Relaxed crystal structures

EuCuSb (P63/mmc), relaxed in r2SCAN:
{"group": "P6_3/mmc", "cell": {"a": 4.466, "c": 8.567}, "sites": [["Eu", "2a", 0, 0, 0], ["Cu", "2c", "1/3", "2/3", 0.25], ["Sb", "2d", "1/3", "2/3", 0.75]]}

EuCuSi (P63/mmc), relaxed in r2SCAN:
{"group": "P6_3/mmc", "cell": {"a": 4.09, "c": 8.635}, "sites": [["Eu", "2a", 0, 0, 0], ["Cu", "2c", "1/3", "2/3", 0.25], ["Si", "2d", "1/3", "2/3", 0.75]]}

LiEuAs (P63/mmc), relaxed in r2SCAN:
{"group": "P6_3/mmc", "cell": {"a": 4.434, "c": 7.825}, "sites": [["Eu", "2a", 0, 0, 0], ["Li", "2c", "1/3", "2/3", 0.25], ["As", "2d", "1/3", "2/3", 0.75]]}

LiSrAs (P63/mmc), no spin, relaxed in r2SCAN:
{"group": "P6_3/mmc", "cell": {"a": 4.486, "c": 8.179}, "sites": [["Sr", "2a", 0, 0, 0], ["Li", "2c", "1/3", "2/3", 0.25], ["As", "2d", "1/3", "2/3", 0.75]]}

EuGaSi (P63/mmc), relaxed in r2SCAN:
{"group": "P6_3/mmc", "cell": {"a": 4.141, "c": 8.916}, "sites": [["Eu", "2a", 0, 0, 0], ["Ga", "2c", "1/3", "2/3", 0.25], ["Si", "2d", "1/3", "2/3", 0.75]]}

EuAlSi (P63/mmc), relaxed in r2SCAN:
{"group": "P6_3/mmc", "cell": {"a": 4.21, "c": 8.927}, "sites": [["Eu", "2a", 0, 0, 0], ["Al", "2c", "1/3", "2/3", 0.25], ["Si", "2d", "1/3", "2/3", 0.75]]}

EuNiAs (P63/mmc), relaxed in r2SCAN:
{"group": "P6_3/mmc", "cell": {"a": 4.046, "c": 8.489}, "sites": [["Eu", "2a", 0, 0, 0], ["Ni", "2c", "1/3", "2/3", 0.25], ["As", "2d", "1/3", "2/3", 0.75]]}

EuMnSi (P63/mmc), relaxed in r2SCAN:
{"group": "P6_3/mmc", "cell": {"a": 4.417, "c": 7.951}, "sites": [["Eu", "2a", 0, 0, 0], ["Mn", "2c", "1/3", "2/3", 0.25], ["Si", "2d", "1/3", "2/3", 0.75]]}

EuBeSi (P63/mmc), relaxed in r2SCAN:
{"group": "P6_3/mmc", "cell": {"a": 3.967, "c": 8.651}, "sites": [["Eu", "2a", 0, 0, 0], ["Be", "2c", "1/3", "2/3", 0.25], ["Si", "2d", "1/3", "2/3", 0.75]]}
